Relaxed point defects in KInGe4Se6S4 (C2221)

Each is one defect in a periodic cell, named by the atoms that it adds and removes. Nearby atoms may have rearranged, and its site needn't be the most stable one. Unless it was free, the lattice is the bulk crystal's, which may come from another functional.

One interstitial Se atom (Ge16In4K4S16Se25, charge -1, atomic moments summing to 0.6 μB), relaxed in r2SCAN+rVV10:
65
Lattice="12.2817 0 0 0 -14.2094 0 6.1409 -7.1047 -10.7052" pbc="T T T"
Se 7.695 -21.26 -10.689
Se 13.879 -14.071 -10.656
Se 13.136 -7.052 -10.595
Se 16.137 -18.825 -10.381
Ge 17.859 -15.964 -10.379
Ge 11.609 -8.81 -10.259
Se 7.318 -17.515 -10.131
Se 12.943 -10.709 -10.146
S 16.728 -11.82 -9.282
S 10.464 -19.03 -9.182
Ge 15.481 -13.641 -8.959
Se 16.713 -7.076 -9.001
Se 10.532 -13.575 -8.942
Ge 9.18 -6.614 -8.87
S 16.665 -15.494 -8.518
S 10.27 -8.548 -8.482
In 5.897 -18.967 -8.449
K 12.919 -16.35 -8.122
K 6.695 -9.433 -8.054
In 12.279 -11.908 -7.919
S 8.051 -15.714 -7.534
S 14.117 -8.874 -7.358
Ge 9.236 -13.905 -7.054
Ge 15.344 -7.033 -7.136
Se 7.793 -6.202 -7.093
S 14.126 -5.168 -7.053
Se 14.284 -13.294 -6.989
S 8.019 -12.066 -6.731
Se 5.258 -17.869 -6.08
Ge 6.676 -16.035 -5.807
Se 11.409 -10.789 -5.715
Ge 12.8 -8.931 -5.565
Se 5.229 -14.237 -5.304
Se 4.576 -7.22 -5.324
Se 11.37 -7.086 -5.251
Se 10.718 -14.262 -5.236
Ge 12.965 -5.359 -5.132
Se 11.714 -3.394 -5.105
Ge 6.754 -12.493 -4.92
Se 5.401 -10.591 -4.889
S 7.889 -16.528 -3.972
Se 14.09 -14.781 -3.688
S 14.02 -9.279 -3.714
Se 7.958 -7.74 -3.673
Ge 9.115 -14.71 -3.538
Ge 3.022 -7.462 -3.544
S 2.014 -5.477 -3.348
S 8.033 -12.793 -3.107
In 12.31 -2.293 -2.81
In 6.099 -9.3 -2.735
K 6.189 -4.892 -2.655
K 12.183 -12.084 -2.373
S 10.112 -5.22 -2.206
S 4.198 -12.62 -2.128
Ge 3.075 -14.515 -1.771
Ge 9.327 -7.397 -1.774
Se 10.351 -15.219 -1.651
Se 4.277 -7.754 -1.626
S 4.309 -2.128 -1.441
S 10.224 -9.806 -1.08
Se 0.897 -3.475 -0.669
Se 6.839 -10.504 -0.571
Se 0.705 -7.051 -0.454
Ge 11.571 -5.158 -0.546
Ge 5.499 -12.381 -0.331

One interstitial K atom (Ge16In4K5S16Se24, charge +1), relaxed in r2SCAN+rVV10:
65
Lattice="12.2817 0 0 0 -14.2094 0 6.1409 -7.1047 -10.7052" pbc="T T T"
Se 7.683 -21.223 -10.606
Ge 17.84 -15.89 -10.371
Ge 11.574 -8.908 -10.389
Se 12.895 -10.816 -10.313
Se 6.794 -17.875 -10.225
K 9.844 -16.535 -9.923
S 16.703 -11.831 -9.376
Se 16.57 -6.497 -9.117
S 10.7 -19.344 -8.963
Ge 15.449 -13.624 -8.976
Se 10.338 -13.395 -8.981
Ge 9.233 -6.795 -8.828
S 10.254 -8.772 -8.588
S 16.616 -15.492 -8.547
K 6.286 -9.345 -8.081
In 6.076 -19.126 -8.031
In 12.246 -11.895 -8.029
S 7.93 -15.675 -7.459
S 14.161 -8.816 -7.506
Ge 15.269 -6.893 -7.235
Ge 9.132 -13.824 -7.051
S 13.916 -5.139 -7.061
Se 14.3 -13.132 -7.024
Se 7.946 -6.392 -6.94
S 7.89 -12.012 -6.721
K 14.539 -16.364 -6.275
Se 5.279 -17.86 -5.88
Se 11.434 -10.778 -5.825
Ge 6.646 -15.97 -5.657
Ge 12.85 -8.938 -5.699
Se 4.534 -7.164 -5.461
Se 10.639 -14.243 -5.265
Se 11.314 -7.186 -5.338
Se 5.171 -14.2 -5.19
Ge 12.81 -5.394 -5.105
Se 11.632 -3.37 -5
Ge 6.699 -12.423 -4.875
Se 5.338 -10.545 -4.773
S 7.868 -16.455 -3.85
S 14.061 -9.3 -3.832
Se 8.003 -7.79 -3.699
Ge 3.016 -7.465 -3.658
Se 13.914 -14.55 -3.577
Ge 9.095 -14.632 -3.494
S 14.215 -5.532 -3.374
S 8.018 -12.704 -3.088
K 6.164 -4.898 -2.767
In 12.257 -2.242 -2.72
K 11.799 -11.99 -2.626
In 6.197 -9.353 -2.636
S 10.423 -5.499 -2.245
S 4.177 -12.509 -1.956
Se 4.382 -7.613 -1.781
Ge 9.264 -7.363 -1.807
Ge 3.03 -14.415 -1.725
Se 10.331 -15.09 -1.589
S 4.232 -2.066 -1.575
S 10.46 -9.209 -1.474
Se 0.975 -3.476 -0.669
Ge 11.77 -5.253 -0.477
Se 6.831 -10.474 -0.358
Ge 5.621 -12.478 -0.248
Se 0.959 -7.065 -0.097
Se 7.759 -7.01 -0.004
Se 7.047 -0.117 -0.035

One interstitial Ge atom (Ge17In4K4S16Se24, charge +4), relaxed in r2SCAN+rVV10:
65
Lattice="12.2817 0 0 0 -14.2094 0 6.1409 -7.1047 -10.7052" pbc="T T T"
Ge 17.84 -16.126 -10.524
Se 7.019 -14.137 -10.483
Ge 11.772 -8.895 -10.377
Se 7.085 -17.807 -10.197
Se 13.186 -10.764 -10.179
S 10.453 -19.121 -9.529
Se 10.489 -13.54 -9.156
Ge 9.3 -6.756 -9.05
Se 16.409 -6.139 -9.024
Ge 15.191 -14.007 -8.885
S 16.759 -12.292 -8.883
S 16.637 -15.78 -8.601
S 10.454 -8.608 -8.595
In 6.167 -19.073 -8.054
K 12.177 -16.734 -8.073
Ge 6.116 -13.942 -8.047
In 12.305 -11.909 -8.044
K 5.94 -8.922 -8.04
S 7.928 -15.697 -7.485
S 14.154 -8.515 -7.515
Ge 9.327 -13.877 -7.226
S 7.7 -12.217 -7.224
Ge 15.224 -6.606 -7.065
Se 8.07 -6.346 -7.111
Se 13.981 -13.72 -6.978
S 14.015 -4.799 -6.597
Se 5.309 -17.843 -5.857
Se 11.514 -10.775 -5.875
Ge 12.84 -8.841 -5.732
Ge 6.738 -16.075 -5.56
Se 5.221 -14.132 -5.607
Se 10.717 -14.256 -5.414
Se 11.282 -7.134 -5.287
Se 4.502 -6.973 -5.28
Ge 6.706 -12.264 -5.094
Se 5.344 -10.423 -4.997
Ge 12.746 -5.358 -4.83
Se 11.282 -3.545 -4.683
S 14.085 -9.302 -3.916
Se 14.224 -15.182 -3.801
S 7.857 -16.235 -3.686
Se 7.929 -7.7 -3.72
Ge 9.195 -14.437 -3.586
Ge 2.955 -7.45 -3.511
S 8.127 -12.468 -3.436
S 1.747 -5.631 -2.994
K 12.753 -12.094 -2.812
In 6.095 -9.317 -2.716
In 12.233 -2.221 -2.676
K 5.968 -4.98 -2.591
S 4.336 -12.879 -2.425
S 10.256 -5.483 -1.987
Ge 3.182 -14.737 -1.896
Ge 9.219 -7.466 -1.825
Se 10.512 -14.665 -1.71
S 10.566 -9.254 -1.676
Se 4.202 -7.901 -1.607
S 4.388 -2.339 -1.462
Se 6.993 -10.655 -0.692
Ge 5.603 -12.526 -0.589
Ge 11.638 -5.197 -0.307
Se 0.618 -3.28 -0.34
Se 1.631 -14.238 -0.149
Se 7.132 -14.248 -0.142
Se 7.684 -7.248 -0.014

One interstitial Ge atom (Ge17In4K4S16Se24, charge +2), relaxed in r2SCAN+rVV10:
65
Lattice="12.2817 0 0 0 -14.2094 0 6.1409 -7.1047 -10.7052" pbc="T T T"
Ge 17.813 -16.078 -10.488
Ge 11.71 -8.901 -10.372
Se 7.019 -17.819 -10.196
Se 13.139 -10.746 -10.219
S 10.429 -19.158 -9.308
S 16.559 -12.069 -9.239
Se 10.467 -13.507 -9.079
Se 16.505 -6.258 -9.081
Ge 15.242 -13.893 -8.971
Ge 9.244 -6.801 -8.965
S 16.619 -15.683 -8.58
S 10.382 -8.685 -8.588
Ge 6.168 -13.794 -8.079
In 12.307 -11.9 -8.061
K 5.962 -9.115 -8.067
In 6.163 -19.066 -8.046
K 12.182 -16.562 -8.044
S 8.019 -15.636 -7.498
S 14.198 -8.589 -7.542
Ge 9.331 -13.794 -7.105
Ge 15.272 -6.664 -7.15
Se 7.976 -6.444 -7.05
Se 14.063 -13.596 -7.028
S 7.989 -11.984 -6.868
S 14.033 -4.851 -6.798
Se 5.381 -17.846 -5.854
Se 11.53 -10.764 -5.874
Ge 12.871 -8.855 -5.762
Ge 6.776 -16.023 -5.618
Se 5.289 -14.159 -5.388
Se 11.336 -7.119 -5.38
Se 4.526 -7.038 -5.357
Se 10.778 -14.214 -5.322
Ge 6.792 -12.336 -4.956
Ge 12.813 -5.338 -4.977
Se 5.336 -10.541 -4.902
Se 11.369 -3.517 -4.794
S 14.074 -9.283 -3.913
S 7.978 -16.353 -3.795
Se 14.172 -15.027 -3.772
Se 7.912 -7.825 -3.732
Ge 2.991 -7.443 -3.576
Ge 9.212 -14.504 -3.539
S 8.11 -12.585 -3.202
S 1.843 -5.564 -3.177
K 12.561 -12.054 -2.71
In 6.055 -9.362 -2.679
K 6.036 -4.955 -2.657
In 12.27 -2.255 -2.716
S 4.214 -12.75 -2.236
S 10.253 -5.591 -2.199
Ge 3.119 -14.662 -1.839
Ge 9.185 -7.524 -1.838
Se 10.491 -14.835 -1.652
S 10.428 -9.371 -1.562
Se 4.216 -7.828 -1.642
S 4.366 -2.262 -1.508
Se 6.889 -10.607 -0.563
Ge 11.593 -5.284 -0.472
Se 0.69 -3.429 -0.477
Ge 5.514 -12.483 -0.434
Se 7.048 -14.222 -0.058
Se 0.844 -7.087 -0.067
Se 1.583 -0.064 -0.06
Se 7.647 -7.211 -0.039

One interstitial Ge atom (Ge17In4K4S16Se24, charge +3, atomic moments summing to 0.7 μB), relaxed in r2SCAN+rVV10:
65
Lattice="12.2817 0 0 0 -14.2094 0 6.1409 -7.1047 -10.7052" pbc="T T T"
Se 7.005 -14.172 -10.617
Ge 17.821 -16.116 -10.502
Ge 11.771 -8.895 -10.372
Se 7.064 -17.818 -10.205
Se 13.199 -10.747 -10.179
S 10.436 -19.157 -9.416
Se 10.473 -13.501 -9.135
Se 16.437 -6.159 -9.052
S 16.66 -12.219 -9.024
Ge 9.272 -6.803 -9.011
Ge 15.203 -13.991 -8.928
S 16.59 -15.788 -8.605
S 10.44 -8.657 -8.594
In 6.175 -19.069 -8.057
K 12.133 -16.648 -8.056
Ge 6.125 -13.903 -8.054
In 12.315 -11.91 -8.05
K 5.856 -9.004 -8.051
S 8.017 -15.695 -7.487
S 14.166 -8.517 -7.525
Ge 9.328 -13.835 -7.182
S 7.802 -12.121 -7.088
Ge 15.236 -6.599 -7.103
Se 8.008 -6.433 -7.094
Se 14.008 -13.693 -7.004
S 14.009 -4.794 -6.678
Se 11.535 -10.769 -5.872
Se 5.393 -17.866 -5.834
Ge 12.845 -8.83 -5.747
Ge 6.796 -16.059 -5.59
Se 5.258 -14.171 -5.494
Se 10.754 -14.199 -5.38
Se 11.3 -7.107 -5.331
Se 4.503 -6.984 -5.319
Ge 6.732 -12.303 -5.042
Se 5.31 -10.494 -4.949
Ge 12.76 -5.321 -4.889
Se 11.3 -3.51 -4.721
S 14.07 -9.265 -3.913
Se 14.221 -15.146 -3.792
S 7.946 -16.272 -3.725
Se 7.926 -7.768 -3.74
Ge 9.221 -14.438 -3.567
Ge 2.969 -7.424 -3.541
S 8.116 -12.499 -3.341
S 1.783 -5.581 -3.077
K 12.737 -12.078 -2.78
In 6.069 -9.334 -2.711
In 12.246 -2.226 -2.683
K 6.037 -4.974 -2.604
S 4.279 -12.83 -2.333
S 10.252 -5.537 -2.08
Ge 3.165 -14.725 -1.871
Ge 9.205 -7.506 -1.84
Se 10.529 -14.689 -1.686
S 10.514 -9.314 -1.638
Se 4.21 -7.855 -1.628
S 4.41 -2.312 -1.482
Se 6.921 -10.618 -0.627
Ge 5.558 -12.504 -0.513
Ge 11.607 -5.252 -0.368
Se 0.617 -3.344 -0.385
Se 1.617 -14.28 -0.114
Se 7.105 -14.223 -0.107
Se 7.66 -7.23 -0.043

One interstitial In atom (Ge16In5K4S16Se24, charge +3), relaxed in r2SCAN+rVV10:
65
Lattice="12.2817 0 0 0 -14.2094 0 6.1409 -7.1047 -10.7052" pbc="T T T"
Se 6.987 -14.243 -10.629
Ge 17.763 -16.157 -10.519
Ge 11.747 -8.903 -10.352
Se 7.003 -17.85 -10.194
Se 13.117 -10.799 -10.206
S 10.47 -19.132 -9.37
Se 10.5 -13.637 -9.07
S 16.673 -12.223 -9.069
Ge 15.181 -13.98 -8.957
Ge 9.292 -6.771 -8.981
Se 16.496 -6.307 -9.028
S 16.527 -15.806 -8.63
S 10.417 -8.657 -8.573
K 6.07 -9.065 -8.053
In 6.153 -19.104 -8.029
K 12.278 -16.691 -8.04
In 6.152 -13.91 -8.034
In 12.289 -11.936 -8.044
S 14.165 -8.638 -7.508
S 8.051 -15.793 -7.425
Ge 9.394 -13.961 -7.096
Ge 15.27 -6.739 -7.093
Se 8.042 -6.387 -7.055
Se 14.046 -13.661 -7.004
S 7.9 -12.207 -6.998
S 14.076 -4.907 -6.693
Se 5.32 -17.861 -5.852
Se 11.482 -10.811 -5.871
Ge 12.833 -8.903 -5.732
Ge 6.815 -16.143 -5.535
Se 5.31 -14.23 -5.438
Se 10.805 -14.28 -5.282
Se 4.524 -7.13 -5.303
Se 11.322 -7.149 -5.325
Ge 6.794 -12.376 -4.953
Se 5.421 -10.532 -4.946
Ge 12.822 -5.393 -4.896
Se 11.41 -3.544 -4.743
S 14.039 -9.362 -3.891
Se 14.223 -15.074 -3.762
S 7.96 -16.39 -3.676
Se 7.891 -7.743 -3.745
Ge 9.242 -14.559 -3.496
Ge 2.977 -7.545 -3.532
S 8.161 -12.608 -3.249
S 1.839 -5.666 -3.086
K 12.613 -12.111 -2.729
In 6.107 -9.374 -2.679
In 12.317 -2.269 -2.68
K 5.846 -5.013 -2.633
S 4.302 -12.782 -2.279
S 10.275 -5.528 -2.11
Ge 9.192 -7.477 -1.865
Ge 3.171 -14.666 -1.838
S 10.474 -9.309 -1.671
Se 10.538 -14.84 -1.614
Se 4.199 -7.967 -1.602
S 4.4 -2.27 -1.484
Se 6.998 -10.652 -0.607
Ge 5.588 -12.504 -0.462
Ge 11.646 -5.285 -0.409
Se 0.723 -3.429 -0.412
Se 7.643 -7.188 -0.075
Se 1.624 -0.05 -0.071
Se 7.11 -0.037 -0.049

One interstitial In atom (Ge16In5K4S16Se24, charge +1), relaxed in r2SCAN+rVV10:
65
Lattice="12.2817 0 0 0 -14.2094 0 6.1409 -7.1047 -10.7052" pbc="T T T"
Se 7.072 -14.178 -10.695
Se 13.9 -13.982 -10.656
Se 13.144 -7.098 -10.658
Se 7.663 -21.118 -10.636
Ge 11.539 -8.805 -10.355
Ge 17.744 -15.858 -10.313
Se 12.789 -10.767 -10.304
Se 6.613 -17.909 -10.233
In 9.418 -16.518 -10.117
S 16.769 -11.782 -9.291
Se 16.591 -6.541 -9.084
S 10.597 -19.127 -9.04
Se 10.606 -13.766 -8.91
Ge 15.46 -13.536 -8.909
Ge 9.193 -6.652 -8.842
S 10.229 -8.608 -8.551
S 16.499 -15.487 -8.497
K 6.465 -9.313 -8.109
In 5.994 -19.091 -7.955
In 12.227 -11.867 -8.007
K 13.124 -16.252 -7.783
S 14.094 -8.794 -7.513
S 7.989 -15.872 -7.417
Ge 15.278 -6.921 -7.212
Ge 9.212 -14.024 -7.065
Se 14.28 -13.101 -6.963
Se 7.948 -6.278 -6.924
S 14.072 -5.073 -6.932
S 8.005 -12.175 -6.832
Se 5.095 -17.771 -5.908
Se 11.297 -10.701 -5.882
Ge 12.797 -8.924 -5.694
Ge 6.616 -16.016 -5.638
Se 4.539 -7.253 -5.437
Se 11.346 -7.112 -5.32
Se 10.661 -14.353 -5.225
Se 5.212 -14.172 -5.244
Ge 12.901 -5.372 -5.034
Ge 6.817 -12.48 -4.944
Se 5.548 -10.528 -4.887
Se 11.675 -3.391 -4.937
S 14.028 -9.385 -3.862
S 7.808 -16.521 -3.803
Ge 3.006 -7.564 -3.656
Se 7.973 -7.611 -3.669
Se 13.971 -14.552 -3.647
Ge 9.105 -14.742 -3.461
S 1.969 -5.629 -3.27
S 8.088 -12.76 -3.123
K 5.811 -4.829 -2.775
K 11.703 -12.006 -2.704
In 6.282 -9.349 -2.7
In 12.358 -2.212 -2.706
S 10.444 -5.416 -2.185
S 4.178 -12.404 -2.014
Ge 3.013 -14.304 -1.765
Se 4.376 -7.76 -1.783
Ge 9.245 -7.252 -1.773
Se 10.359 -15.154 -1.558
S 4.223 -1.946 -1.552
S 10.402 -9.122 -1.459
Se 1.06 -3.488 -0.655
Se 6.91 -10.452 -0.411
Ge 11.799 -5.215 -0.423
Ge 5.58 -12.37 -0.275

One interstitial In atom (Ge16In5K4S16Se24, charge +2, atomic moments summing to 0.7 μB), relaxed in r2SCAN+rVV10:
65
Lattice="12.2817 0 0 0 -14.2094 0 6.1409 -7.1047 -10.7052" pbc="T T T"
Ge 17.722 -16.133 -10.51
Ge 11.728 -8.909 -10.346
Se 6.948 -17.857 -10.215
Se 13.118 -10.781 -10.201
S 10.471 -19.155 -9.298
S 16.504 -12.119 -9.29
Ge 15.182 -13.957 -9.032
Se 10.476 -13.586 -9.044
Ge 9.273 -6.789 -8.957
Se 16.523 -6.338 -9.034
S 16.453 -15.808 -8.654
S 10.395 -8.681 -8.568
In 6.158 -19.091 -8.033
K 12.249 -16.612 -8.033
In 6.146 -13.777 -8.033
In 12.296 -11.94 -8.044
K 6.057 -9.146 -8.043
S 14.19 -8.653 -7.511
S 8.135 -15.786 -7.404
Ge 15.285 -6.744 -7.109
Ge 9.396 -13.921 -7.044
Se 14.076 -13.635 -7.049
Se 8.01 -6.424 -7.044
S 8.057 -12.099 -6.774
S 14.073 -4.912 -6.768
Se 11.498 -10.79 -5.872
Se 5.389 -17.883 -5.833
Ge 12.857 -8.898 -5.734
Ge 6.864 -16.128 -5.553
Se 11.343 -7.141 -5.36
Se 5.367 -14.27 -5.269
Se 4.543 -7.131 -5.323
Se 10.837 -14.264 -5.239
Ge 12.844 -5.379 -4.95
Ge 6.836 -12.415 -4.858
Se 5.394 -10.607 -4.881
Se 11.448 -3.524 -4.783
S 14.053 -9.348 -3.886
Se 14.216 -15.037 -3.754
Se 7.875 -7.804 -3.775
S 8.034 -16.435 -3.7
Ge 2.991 -7.523 -3.554
Ge 9.268 -14.583 -3.461
S 1.871 -5.626 -3.151
S 8.181 -12.651 -3.127
K 12.527 -12.097 -2.727
In 6.086 -9.387 -2.667
In 12.337 -2.285 -2.683
K 5.941 -5.002 -2.623
S 4.262 -12.748 -2.21
S 10.252 -5.578 -2.24
Ge 9.173 -7.511 -1.897
Ge 3.157 -14.655 -1.822
S 10.412 -9.362 -1.655
Se 10.559 -14.894 -1.577
Se 4.202 -7.922 -1.615
S 4.398 -2.257 -1.493
Se 6.956 -10.629 -0.559
Ge 11.588 -5.331 -0.501
Se 0.73 -3.508 -0.462
Ge 5.569 -12.494 -0.41
Se 0.797 -7.169 -0.089
Se 7.601 -7.188 -0.129
Se 1.614 -0.069 -0.049
Se 7.086 -0.035 -0.015

S in place of one K atom (Ge16In4K3S17Se24, charge +1), loosely relaxed in r2SCAN+rVV10:
64
Lattice="12.2817 0 0 0 -14.2094 0 6.1409 -7.1047 -10.7052" pbc="T T T"
Se 13.205 -7.15 -10.676
Ge 17.811 -15.968 -10.383
Ge 11.634 -8.877 -10.368
Se 6.929 -17.826 -10.229
Se 13.01 -10.75 -10.236
S 16.616 -11.968 -9.306
S 10.497 -19.179 -9.131
Se 10.283 -13.405 -9.067
Se 16.671 -6.48 -9.142
Ge 15.388 -13.79 -9.009
Ge 9.199 -6.782 -8.908
S 16.454 -15.72 -8.629
S 10.311 -8.697 -8.586
In 6.148 -19.047 -8.072
K 12.195 -16.328 -8.054
In 12.225 -11.954 -8.072
S 7.933 -15.683 -7.536
S 14.304 -8.83 -7.518
Ge 15.365 -6.899 -7.313
Ge 9.048 -13.781 -7.144
Se 14.084 -13.516 -7.106
Se 7.978 -6.347 -6.99
S 14.269 -5.027 -6.873
S 7.8 -11.927 -6.838
S 5.626 -9.202 -6.074
Se 5.245 -17.838 -5.928
Se 11.498 -10.774 -5.861
Ge 12.902 -8.931 -5.779
Ge 6.677 -16.005 -5.722
Se 10.622 -14.207 -5.407
Se 4.698 -7.299 -5.357
Se 11.477 -7.114 -5.382
Se 5.158 -14.226 -5.304
Ge 6.725 -12.517 -4.993
Ge 13.015 -5.373 -5.039
Se 11.688 -3.461 -4.932
Se 5.081 -10.717 -4.441
S 7.906 -16.443 -3.903
S 14.1 -9.425 -3.907
Se 14.115 -14.734 -3.732
Se 7.953 -7.926 -3.746
Ge 9.151 -14.623 -3.584
Ge 3.023 -7.653 -3.445
S 2.171 -5.617 -3.31
S 8.026 -12.703 -3.2
In 12.373 -2.235 -2.723
K 12.135 -12.052 -2.616
K 6.227 -4.888 -2.641
In 6.282 -9.342 -2.353
S 10.371 -5.558 -2.268
S 4.27 -12.509 -2.068
Ge 9.274 -7.46 -1.872
Ge 3.122 -14.46 -1.827
Se 10.42 -15.003 -1.692
S 4.374 -2.076 -1.592
S 10.481 -9.295 -1.542
Se 4.281 -7.875 -1.525
Se 0.889 -3.515 -0.637
Ge 11.675 -5.289 -0.45
Se 7.1 -10.657 -0.312
Ge 5.601 -12.449 -0.245
Se 0.871 -7.092 -0.097
Se 7.727 -7.055 -0.112
Se 1.59 -14.193 -0.045

S in place of one K atom (Ge16In4K3S17Se24, charge +3, atomic moments summing to 1.3 μB), relaxed in r2SCAN+rVV10:
64
Lattice="12.2817 0 0 0 -14.2094 0 6.1409 -7.1047 -10.7052" pbc="T T T"
Se 13.222 -7.108 -10.663
Ge 17.794 -15.926 -10.446
Se 6.9 -17.837 -10.31
Ge 11.745 -8.913 -10.338
Se 13.185 -10.732 -10.135
S 10.37 -19.19 -9.264
S 16.641 -12.003 -9.213
Se 10.388 -13.476 -9.068
Ge 9.247 -6.878 -9.141
Ge 15.394 -13.831 -8.949
Se 16.835 -6.667 -8.836
S 16.523 -15.753 -8.625
S 10.353 -8.712 -8.59
In 6.126 -18.639 -8.052
K 12.216 -16.363 -8.068
In 12.277 -11.988 -8.033
S 6.155 -7.978 -8.017
S 8.007 -15.735 -7.497
S 14.216 -8.747 -7.445
Se 7.736 -6.621 -7.232
Ge 9.142 -13.817 -7.144
Se 14.12 -13.556 -7.034
S 7.906 -11.988 -6.852
Ge 15.322 -6.905 -6.917
S 14.196 -5.006 -6.81
Se 11.395 -10.751 -5.908
Se 5.35 -17.832 -5.794
Ge 6.752 -15.93 -5.665
Ge 12.833 -8.934 -5.689
Se 10.698 -14.244 -5.383
Se 5.24 -14.166 -5.296
Se 11.372 -7.115 -5.339
Se 4.565 -7.231 -5.141
Ge 6.806 -12.414 -4.954
Ge 12.896 -5.363 -4.98
Se 11.517 -3.487 -4.931
Se 5.291 -10.613 -4.724
S 7.945 -16.398 -3.833
Se 14.25 -15.01 -3.85
S 13.992 -9.338 -3.8
Se 7.89 -7.818 -3.726
Ge 9.203 -14.578 -3.555
Ge 2.946 -7.529 -3.404
S 8.128 -12.654 -3.17
S 1.94 -5.535 -3.177
K 12.28 -12.123 -2.848
In 12.343 -2.26 -2.793
In 6.108 -9.358 -2.556
K 6.128 -4.985 -2.519
S 4.263 -12.66 -2.177
S 10.297 -5.511 -2.202
Ge 3.217 -14.628 -1.939
Ge 9.215 -7.442 -1.854
Se 10.516 -14.957 -1.672
S 10.482 -9.256 -1.591
Se 4.2 -7.903 -1.495
S 4.448 -2.226 -1.518
Se 0.862 -3.513 -0.62
Ge 5.567 -12.463 -0.361
Se 6.952 -10.595 -0.432
Ge 11.611 -5.298 -0.408
Se 1.589 -14.311 -0.217
Se 0.889 -7.057 -0.081
Se 7.724 -7.118 -0.027

S in place of one K atom (Ge16In4K3S17Se24, charge -1), loosely relaxed in r2SCAN+rVV10:
64
Lattice="12.2817 0 0 0 -14.2094 0 6.1409 -7.1047 -10.7052" pbc="T T T"
Se 6.986 -14.186 -10.696
Ge 17.775 -15.977 -10.397
Ge 11.706 -8.836 -10.377
Se 6.864 -17.856 -10.284
Se 13.057 -10.726 -10.222
S 10.526 -19.107 -9.31
S 16.584 -12.024 -9.178
Se 10.416 -13.521 -9.07
Ge 15.358 -13.852 -8.971
Ge 9.27 -6.721 -8.959
Se 16.581 -6.45 -9.033
S 16.428 -15.793 -8.626
S 10.385 -8.629 -8.598
In 6.139 -19.095 -8.093
K 12.206 -16.42 -8.078
In 12.241 -11.939 -8.058
S 8.122 -15.853 -7.546
S 14.236 -8.704 -7.454
Ge 9.155 -13.889 -7.146
Se 14.056 -13.568 -7.07
Ge 15.357 -6.796 -7.103
S 7.957 -12.022 -6.952
Se 8.107 -6.207 -7.042
S 14.081 -4.97 -6.851
S 6.453 -9.471 -6.555
Se 5.358 -17.881 -5.908
Se 11.479 -10.736 -5.876
Ge 6.781 -16.053 -5.78
Ge 12.869 -8.874 -5.702
Se 5.274 -14.264 -5.447
Se 10.738 -14.265 -5.383
Se 11.355 -7.102 -5.362
Se 4.501 -7.056 -5.217
Ge 6.803 -12.518 -5.114
Se 5.369 -10.536 -5.053
Ge 12.873 -5.34 -4.998
Se 11.547 -3.432 -4.874
S 7.948 -16.44 -3.896
S 14.019 -9.286 -3.806
Se 7.961 -7.773 -3.792
Se 14.117 -14.852 -3.713
Ge 9.2 -14.619 -3.604
Ge 2.943 -7.433 -3.491
S 8.08 -12.702 -3.285
S 1.813 -5.537 -3.135
K 12.152 -12.056 -2.71
In 6.129 -9.329 -2.708
K 6.096 -4.93 -2.7
In 12.323 -2.278 -2.658
S 4.315 -12.593 -2.242
S 10.319 -5.514 -2.156
Ge 9.203 -7.432 -1.855
Ge 3.155 -14.486 -1.848
Se 10.426 -14.953 -1.668
S 10.466 -9.249 -1.577
Se 4.25 -7.835 -1.61
S 4.402 -2.104 -1.567
Se 7.022 -10.556 -0.562
Ge 5.622 -12.408 -0.423
Se 0.727 -3.41 -0.437
Ge 11.63 -5.286 -0.341
Se 1.626 -14.174 -0.065
Se 7.68 -7.085 -0.058
Se 7.1 -14.191 -0.023

S in place of one K atom (Ge16In4K3S17Se24, charge -3), loosely relaxed in r2SCAN+rVV10:
64
Lattice="12.2817 0 0 0 -14.2094 0 6.1409 -7.1047 -10.7052" pbc="T T T"
Se 7.711 -7.151 -10.703
Se 6.871 -17.832 -10.261
Ge 17.695 -15.996 -10.262
Se 6.835 -14.099 -10.311
Ge 11.731 -8.924 -10.324
Se 13.138 -10.768 -10.147
S 10.521 -19.178 -9.318
Se 16.518 -6.278 -9.057
Ge 15.483 -13.832 -9.042
Se 10.412 -13.566 -9.033
Ge 9.245 -6.77 -8.944
S 16.937 -11.317 -8.75
S 16.221 -16.034 -8.635
S 10.417 -8.639 -8.542
In 6.147 -19.011 -8.042
K 12.165 -16.392 -8.032
In 12.295 -12.118 -8.039
S 6.127 -10.021 -8.039
S 14.164 -8.608 -7.523
S 8.376 -16.011 -7.443
S 7.606 -11.295 -7.319
Se 14.111 -13.664 -7.064
Ge 15.316 -6.724 -7.135
Ge 9.08 -13.792 -7.03
Se 8.01 -6.349 -7.041
S 14.033 -4.929 -6.755
Se 11.478 -10.778 -5.917
Se 5.462 -17.844 -5.804
Ge 6.894 -15.989 -5.816
Se 5.457 -14.103 -5.763
Ge 12.85 -8.909 -5.744
Se 4.574 -7.123 -5.38
Se 10.918 -14.32 -5.348
Ge 6.853 -12.216 -5.349
Se 11.332 -7.164 -5.283
Ge 12.829 -5.388 -4.913
Se 11.421 -3.538 -4.811
Se 5.217 -10.648 -4.676
S 14.096 -9.371 -3.928
S 7.882 -16.198 -3.802
Se 14.131 -14.968 -3.669
Ge 9.284 -14.461 -3.677
Se 8.003 -7.723 -3.704
Ge 3.044 -7.531 -3.612
S 8.21 -12.477 -3.537
S 1.857 -5.698 -3.132
K 12.25 -12.061 -2.765
In 6.206 -9.367 -2.692
In 12.204 -2.268 -2.664
K 6.211 -4.947 -2.581
S 4.29 -12.831 -2.243
Ge 3.109 -14.664 -1.755
S 10.214 -5.391 -1.827
Se 10.411 -14.83 -1.652
Se 4.292 -7.84 -1.687
Ge 9.148 -7.378 -1.69
S 10.56 -9.107 -1.569
S 4.34 -2.296 -1.43
Se 0.919 -3.555 -0.685
Ge 5.593 -12.512 -0.456
Se 6.974 -10.639 -0.538
Se 7.099 -0.069 -0.089
Se 7.515 -7.245 -0.022
Ge 11.566 -5.121 -0.013
